Relaxed surfaces of CsHF2 (I4/mcm)

Miller indices refer to the conventional cell with roughly a = 6.1 Å, c = 7.8 Å. A slab's termination, or an adsorbate's site, needn't be the most stable one. Unless it was free, the lattice is the bulk crystal's, which may come from another functional.

A (112) slab (8 Cs, 16 F and 8 H atoms), relaxed in r2SCAN:
32
Lattice="5.8285 0 0 0 8.6491 0 0 0 26.6047" pbc="T T F"
F 3.784 6.487 8.669
Cs 1.9 0.02 8.989
F 4.774 1.025 9.046
H 4.783 2.162 9.042
F 4.774 3.299 9.046
Cs 1.9 4.305 8.989
H 4.768 6.487 9.132
F 5.827 6.487 9.69
F 1.382 2.162 11.06
H 2.229 2.162 11.844
F 2.202 5.347 11.839
H 2.202 6.487 11.832
F 2.202 7.626 11.839
Cs 5.114 4.347 11.851
Cs 5.114 8.627 11.851
F 3.055 2.162 12.606
F 4.54 6.487 13.999
Cs 2.481 0.022 14.754
F 5.393 1.023 14.766
H 5.394 2.162 14.772
F 5.393 3.302 14.766
Cs 2.481 4.302 14.754
H 5.366 6.487 14.761
F 0.384 6.487 15.544
F 1.768 2.162 16.915
H 2.827 2.162 17.472
Cs 5.695 4.344 17.616
F 2.822 5.35 17.559
H 2.812 6.487 17.562
F 2.822 7.624 17.559
Cs 5.695 8.629 17.616
F 3.811 2.162 17.936

A (100) slab (8 Cs, 16 F and 8 H atoms), relaxed in r2SCAN:
32
Lattice="6.1158 0 0 0 7.8152 0 0 0 27.164" pbc="T T F"
F 0.939 0 8.373
F 5.177 3.908 8.373
H 0.087 0 9.012
H 6.029 3.908 9.012
Cs 3.058 1.954 9.09
Cs 3.058 5.861 9.09
F 5.233 0 9.768
F 0.883 3.908 9.768
F 2.278 0 11.292
F 3.838 3.908 11.292
Cs 0 1.954 12.013
Cs 0 5.861 12.013
H 3.088 0 12.108
H 3.027 3.908 12.108
F 3.889 0 12.901
F 2.227 3.908 12.901
F 0.831 0 14.263
F 5.285 3.908 14.263
H 0.031 0 15.056
H 6.085 3.908 15.056
Cs 3.058 1.954 15.151
Cs 3.058 5.861 15.151
F 5.336 0 15.872
F 0.78 3.908 15.872
F 2.175 0 17.396
F 3.941 3.908 17.396
Cs 0 1.954 18.074
Cs 0 5.861 18.074
H 3.145 0 18.152
H 2.971 3.908 18.152
F 3.997 0 18.791
F 2.119 3.908 18.791

A (101) slab (12 Cs, 24 F and 12 H atoms), relaxed in r2SCAN:
48
Lattice="6.1158 0 0 0 9.9237 0 0 0 30.8291" pbc="T T F"
Cs 0.143 1.601 8.249
F 4.021 3.346 8.643
F 0.775 8.866 8.786
H 3.172 3.046 9.247
H 0.064 8.264 9.462
F 2.221 2.686 9.888
F 5.468 7.72 10.143
Cs 6.062 4.8 10.566
Cs 3.04 9.39 10.638
F 5.31 1.659 11.026
F 2.192 6.666 11.436
H 6.103 1.17 11.715
H 3.02 6.147 11.938
F 0.76 0.699 12.378
F 3.911 5.606 12.49
Cs 3.043 2.732 12.897
Cs 6.039 7.692 13.119
F 0.76 4.7 13.528
F 3.813 9.769 13.569
H 6.079 4.25 14.206
H 3.005 9.246 14.185
F 2.207 8.724 14.796
F 5.284 3.799 14.887
Cs 6.066 0.912 15.407
Cs 3.008 5.744 15.422
F 2.227 2.857 15.942
F 5.265 7.856 16.033
H 3.021 2.405 16.623
H 6.063 7.334 16.644
F 3.818 1.956 17.301
F 0.755 6.81 17.26
Cs 2.982 8.887 17.71
Cs 6.101 3.924 17.933
F 0.853 1.05 18.339
F 3.818 5.957 18.452
H 6.077 0.509 18.891
H 3.045 5.486 19.114
F 5.25 9.913 19.393
F 2.252 4.997 19.803
Cs 6.098 7.189 20.192
Cs 3.004 1.856 20.263
F 2.41 8.859 20.686
F 5.279 3.97 20.941
H 3.121 8.315 21.368
H 0.114 3.61 21.582
F 3.833 7.713 22.043
F 0.963 3.309 22.186
Cs 3.201 5.055 22.58

A (213) slab (24 Cs, 48 F and 24 H atoms), relaxed in r2SCAN:
96
Lattice="11.6569 0 0 -2.6198 13.2936 0 0 0 27.6981" pbc="T T F"
H 1.741 1.07 8.682
F -1.465 13.183 8.686
Cs 9.934 0.903 8.782
Cs 5.204 1.218 8.829
F 2.164 1.989 8.758
F 4.807 12.618 8.942
H -1.227 11.913 9.106
H 4.81 11.516 9.206
F 7.65 2.407 9.306
F -1.118 10.971 9.426
F 4.801 10.411 9.48
F 9.613 7.292 9.629
Cs 1.968 9.507 9.592
Cs 7.681 9.476 9.598
F 3.734 7.201 9.692
H 4.727 7.337 10.134
H -1.068 7.39 10.1
Cs 1.87 5.028 10.339
Cs 7.751 5.018 10.353
F 4.712 4.011 10.682
F 10.662 4.029 10.718
F -0.016 7.523 10.654
F 5.781 7.481 10.664
H 10.654 3 11.113
F 7.255 12.046 11.132
F 1.46 12.087 11.05
H 4.733 3.031 11.179
F 10.631 1.888 11.495
F 4.733 1.949 11.642
Cs 1.908 0.855 11.708
Cs 7.727 0.908 11.819
H 2.201 12.197 11.897
H 8.025 12.167 11.941
Cs -0.709 10.02 12.421
Cs 5.114 10.017 12.442
F 2.187 9.043 12.595
F 8.038 9.081 12.604
H 2.182 7.892 12.713
H 8.034 7.931 12.785
F 2.951 12.29 12.764
F 8.813 12.276 12.782
F 2.185 6.779 12.865
F 1.35 3.529 13.019
F 8.036 6.834 12.991
Cs 5.108 5.797 13.12
F 7.195 3.573 13.156
Cs -0.737 5.792 13.185
H 2.197 3.669 13.788
H 8.018 3.713 13.91
Cs 10.952 1.59 14.513
F 3.02 3.809 14.543
Cs 5.107 1.585 14.579
F 2.179 0.548 14.707
F 8.865 3.853 14.68
F 8.03 0.603 14.833
F -1.218 8.399 14.916
F 4.644 8.386 14.934
H -0.439 12.745 14.913
H 5.413 12.784 14.985
F -0.443 11.595 15.094
F 5.409 11.633 15.103
Cs 2.481 10.659 15.256
Cs 8.304 10.656 15.277
H -0.43 8.509 15.757
H 5.394 8.479 15.801
Cs 2.488 6.474 15.879
Cs 8.307 6.527 15.99
F 5.482 5.433 16.056
F -0.417 5.494 16.203
H 5.482 4.352 16.519
H -0.439 4.382 16.585
F 0.341 8.63 16.566
F 6.135 8.588 16.648
F -0.447 3.353 16.98
F 5.503 3.371 17.016
F 1.814 13.195 17.034
F 7.611 13.153 17.044
Cs 2.464 2.364 17.345
Cs 8.345 2.354 17.359
H 5.488 0.045 17.564
H 8.663 13.286 17.598
F 6.481 0.181 18.007
F 0.602 0.09 18.069
Cs -0.086 11.2 18.1
Cs 5.627 11.169 18.106
F 2.794 10.265 18.218
F 8.714 9.704 18.272
F 2.565 4.975 18.392
H 2.785 9.16 18.492
H 8.823 8.763 18.592
F 2.788 8.058 18.756
F 8.051 5.394 18.94
Cs 5.011 6.164 18.869
Cs 0.28 6.479 18.916
H 8.474 6.312 19.016
F 9.06 7.492 19.012
